Relaxed structures from a DFT study of PtO adsorbed on Pt(111)

They can include metastable forms and reference structures, such as a clean host or a free molecule. Learned potentials proposed many of the starting structures, and made any amorphous part.

A slab (OPt77), relaxed in rev-vdW-DF2 with the first 38 atoms held:
78
Lattice="12.1874 0 0 -6.0937 10.5546 0 0 0 22.5" pbc="T T F"
Pt 0 0 6
Pt 4.811 0.555 6
Pt 9.622 1.111 6
Pt 2.245 1.667 6
Pt 7.056 2.222 6
Pt -0.321 2.777 6
Pt 4.49 3.333 6
Pt 9.301 3.889 6
Pt 1.924 4.444 6
Pt 6.735 5 6
Pt -0.641 5.555 6
Pt 4.169 6.111 6
Pt -3.207 6.666 6
Pt 1.604 7.222 6
Pt 6.414 7.777 6
Pt -0.962 8.333 6
Pt 3.849 8.888 6
Pt -3.528 9.444 6
Pt 1.283 9.999 6
Pt 3.207 0.37 8.283
Pt 8.018 0.926 8.283
Pt 0.641 1.481 8.283
Pt 5.452 2.037 8.283
Pt 10.263 2.592 8.283
Pt 2.886 3.148 8.283
Pt 7.697 3.703 8.283
Pt 0.321 4.259 8.283
Pt 5.132 4.814 8.283
Pt -2.245 5.37 8.283
Pt 2.566 5.925 8.283
Pt 7.377 6.481 8.283
Pt 0 7.036 8.283
Pt 4.811 7.592 8.283
Pt -2.566 8.147 8.283
Pt 2.245 8.703 8.283
Pt -5.132 9.258 8.283
Pt -0.321 9.814 8.283
Pt 4.49 10.369 8.283
Pt 1.616 0.168 10.539
Pt 11.248 1.282 10.528
Pt 8.68 2.386 10.525
Pt 1.285 2.958 10.534
Pt -1.284 4.069 10.53
Pt 3.508 4.625 10.525
Pt 0.947 5.748 10.528
Pt -1.623 6.854 10.535
Pt 3.204 7.401 10.531
Pt -4.163 7.948 10.537
Pt 0.63 8.518 10.54
Pt 5.463 9.048 10.539
Pt 2.896 10.172 10.534
Pt 6.403 0.733 10.583
Pt 3.863 1.834 10.579
Pt 6.094 3.503 10.572
Pt 8.32 5.163 10.566
Pt 5.777 6.261 10.564
Pt -1.907 9.666 10.629
Pt 9.715 1.065 12.833
Pt 2.215 1.655 12.815
Pt 7.271 2.187 12.764
Pt -0.312 2.766 12.836
Pt 4.333 3.464 12.764
Pt 9.361 3.896 12.844
Pt 1.846 4.479 12.831
Pt -0.652 5.548 12.832
Pt 4.144 6.162 12.839
Pt 1.593 7.226 12.84
Pt 6.413 7.736 12.842
Pt -0.971 8.258 12.85
Pt 3.863 8.87 12.836
Pt 1.317 9.964 12.817
Pt 6.108 10.527 12.832
Pt -3.232 6.622 12.851
Pt -3.574 9.377 12.852
Pt 4.746 0.394 13.047
Pt 6.713 4.94 12.957
Pt 5.746 2.695 14.701
O 4.995 0.981 14.925

A slab (OPt77), relaxed in rev-vdW-DF2 with the first 38 atoms held:
78
Lattice="12.1874 0 0 -6.0937 10.5546 0 0 0 22.5" pbc="T T F"
Pt 0 0 6
Pt 4.811 0.555 6
Pt 9.622 1.111 6
Pt 2.245 1.667 6
Pt 7.056 2.222 6
Pt -0.321 2.777 6
Pt 4.49 3.333 6
Pt 9.301 3.889 6
Pt 1.924 4.444 6
Pt 6.735 5 6
Pt -0.641 5.555 6
Pt 4.169 6.111 6
Pt -3.207 6.666 6
Pt 1.604 7.222 6
Pt 6.414 7.777 6
Pt -0.962 8.333 6
Pt 3.849 8.888 6
Pt -3.528 9.444 6
Pt 1.283 9.999 6
Pt 3.207 0.37 8.283
Pt 8.018 0.926 8.283
Pt 0.641 1.481 8.283
Pt 5.452 2.037 8.283
Pt 10.263 2.592 8.283
Pt 2.886 3.148 8.283
Pt 7.697 3.703 8.283
Pt 0.321 4.259 8.283
Pt 5.132 4.814 8.283
Pt -2.245 5.37 8.283
Pt 2.566 5.925 8.283
Pt 7.377 6.481 8.283
Pt 0 7.036 8.283
Pt 4.811 7.592 8.283
Pt -2.566 8.147 8.283
Pt 2.245 8.703 8.283
Pt -5.132 9.258 8.283
Pt -0.321 9.814 8.283
Pt 4.49 10.369 8.283
Pt 1.607 0.171 10.537
Pt 6.422 0.745 10.537
Pt 11.229 1.29 10.54
Pt 3.848 1.848 10.537
Pt 1.282 2.958 10.54
Pt 6.095 3.517 10.54
Pt 3.519 4.628 10.536
Pt 5.773 6.291 10.54
Pt 3.201 7.4 10.534
Pt 0.641 8.517 10.541
Pt 5.46 9.064 10.535
Pt -1.922 9.624 10.541
Pt 2.889 10.188 10.535
Pt 8.673 2.429 10.568
Pt -1.284 4.073 10.558
Pt 8.344 5.182 10.557
Pt 0.938 5.734 10.568
Pt -1.603 6.844 10.557
Pt -4.152 7.936 10.568
Pt 4.818 0.567 12.832
Pt 9.63 1.092 12.837
Pt 2.254 1.661 12.832
Pt 7.047 2.215 12.838
Pt -0.299 2.75 12.831
Pt 4.484 3.333 12.83
Pt 1.943 4.436 12.84
Pt 6.707 4.999 12.83
Pt 4.167 6.115 12.835
Pt 1.623 7.232 12.837
Pt 6.4 7.785 12.839
Pt -0.946 8.362 12.831
Pt 3.852 8.888 12.824
Pt -3.525 9.464 12.841
Pt 1.291 10.003 12.834
Pt -6.089 10.548 12.835
Pt 9.282 3.836 12.893
Pt -0.582 5.562 12.891
Pt -3.241 6.717 12.891
Pt -2.244 5.375 14.817
O -2.247 5.379 16.556

A slab (OPt77), relaxed in rev-vdW-DF2 with the first 38 atoms held:
78
Lattice="12.1874 0 0 -6.0937 10.5546 0 0 0 22.5" pbc="T T F"
Pt 0 0 6
Pt 4.811 0.555 6
Pt 9.622 1.111 6
Pt 2.245 1.667 6
Pt 7.056 2.222 6
Pt -0.321 2.777 6
Pt 4.49 3.333 6
Pt 9.301 3.889 6
Pt 1.924 4.444 6
Pt 6.735 5 6
Pt -0.641 5.555 6
Pt 4.169 6.111 6
Pt -3.207 6.666 6
Pt 1.604 7.222 6
Pt 6.414 7.777 6
Pt -0.962 8.333 6
Pt 3.849 8.888 6
Pt -3.528 9.444 6
Pt 1.283 9.999 6
Pt 3.207 0.37 8.283
Pt 8.018 0.926 8.283
Pt 0.641 1.481 8.283
Pt 5.452 2.037 8.283
Pt 10.263 2.592 8.283
Pt 2.886 3.148 8.283
Pt 7.697 3.703 8.283
Pt 0.321 4.259 8.283
Pt 5.132 4.814 8.283
Pt -2.245 5.37 8.283
Pt 2.566 5.925 8.283
Pt 7.377 6.481 8.283
Pt 0 7.036 8.283
Pt 4.811 7.592 8.283
Pt -2.566 8.147 8.283
Pt 2.245 8.703 8.283
Pt -5.132 9.258 8.283
Pt -0.321 9.814 8.283
Pt 4.49 10.369 8.283
Pt 6.413 0.737 10.541
Pt 11.227 1.292 10.545
Pt 3.849 1.847 10.535
Pt 6.1 3.513 10.537
Pt 3.529 4.623 10.537
Pt 8.342 5.178 10.535
Pt 0.964 5.738 10.543
Pt 5.775 6.292 10.538
Pt -1.603 6.846 10.538
Pt 3.21 7.404 10.535
Pt -4.168 7.956 10.542
Pt 0.645 8.515 10.54
Pt -1.926 9.626 10.538
Pt 1.598 0.178 10.556
Pt 8.664 2.394 10.557
Pt 1.278 2.961 10.556
Pt -1.275 4.066 10.556
Pt 5.459 9.074 10.556
Pt 2.889 10.187 10.556
Pt 4.815 0.553 12.838
Pt 2.279 1.669 12.827
Pt 7.038 2.23 12.841
Pt 4.498 3.338 12.832
Pt 9.287 3.911 12.831
Pt 1.948 4.462 12.838
Pt 6.736 4.997 12.834
Pt -0.64 5.583 12.839
Pt 4.178 6.104 12.833
Pt -3.2 6.667 12.836
Pt 1.607 7.226 12.835
Pt 6.425 7.749 12.84
Pt -0.959 8.335 12.831
Pt 3.843 8.859 12.83
Pt -3.504 9.431 12.841
Pt 1.264 9.991 12.84
Pt 9.571 1.101 12.869
Pt -0.293 2.835 12.865
Pt -6.057 10.507 12.865
Pt 11.236 1.299 14.798
O 11.24 1.301 16.536

A slab (OPt77), relaxed in rev-vdW-DF2 with the first 38 atoms held:
78
Lattice="12.1874 0 0 -6.0937 10.5546 0 0 0 22.5" pbc="T T F"
Pt 0 0 6
Pt 4.811 0.555 6
Pt 9.622 1.111 6
Pt 2.245 1.667 6
Pt 7.056 2.222 6
Pt -0.321 2.777 6
Pt 4.49 3.333 6
Pt 9.301 3.889 6
Pt 1.924 4.444 6
Pt 6.735 5 6
Pt -0.641 5.555 6
Pt 4.169 6.111 6
Pt -3.207 6.666 6
Pt 1.604 7.222 6
Pt 6.414 7.777 6
Pt -0.962 8.333 6
Pt 3.849 8.888 6
Pt -3.528 9.444 6
Pt 1.283 9.999 6
Pt 3.207 0.37 8.283
Pt 8.018 0.926 8.283
Pt 0.641 1.481 8.283
Pt 5.452 2.037 8.283
Pt 10.263 2.592 8.283
Pt 2.886 3.148 8.283
Pt 7.697 3.703 8.283
Pt 0.321 4.259 8.283
Pt 5.132 4.814 8.283
Pt -2.245 5.37 8.283
Pt 2.566 5.925 8.283
Pt 7.377 6.481 8.283
Pt 0 7.036 8.283
Pt 4.811 7.592 8.283
Pt -2.566 8.147 8.283
Pt 2.245 8.703 8.283
Pt -5.132 9.258 8.283
Pt -0.321 9.814 8.283
Pt 4.49 10.369 8.283
Pt 1.59 0.188 10.543
Pt 11.213 1.312 10.53
Pt 8.636 2.401 10.535
Pt 1.268 2.977 10.521
Pt 6.088 3.509 10.539
Pt -1.296 4.082 10.543
Pt 3.526 4.621 10.537
Pt 0.957 5.745 10.545
Pt 5.785 6.291 10.538
Pt 3.226 7.403 10.529
Pt 0.665 8.508 10.528
Pt 5.458 9.075 10.537
Pt 2.887 10.188 10.528
Pt 6.37 0.722 10.605
Pt 3.846 1.831 10.561
Pt 8.333 5.191 10.557
Pt -1.622 6.843 10.557
Pt -4.155 7.977 10.606
Pt -1.926 9.615 10.559
Pt 12.103 0.048 12.829
Pt 9.614 1.129 12.84
Pt 2.185 1.768 12.798
Pt 7.054 2.213 12.849
Pt -0.343 2.803 12.846
Pt 4.488 3.324 12.83
Pt 9.29 3.855 12.837
Pt 1.929 4.457 12.843
Pt 6.706 4.967 12.844
Pt 4.188 6.1 12.835
Pt 1.707 7.188 12.846
Pt 6.382 7.763 12.831
Pt -0.738 8.287 12.751
Pt 3.867 8.889 12.841
Pt -3.667 9.518 12.832
Pt -0.63 5.545 12.853
Pt -3.246 6.537 12.92
Pt 1.373 10.002 12.852
Pt 4.871 0.5 12.951
O -2.497 10.219 14.415
Pt -2.372 8.206 14.704
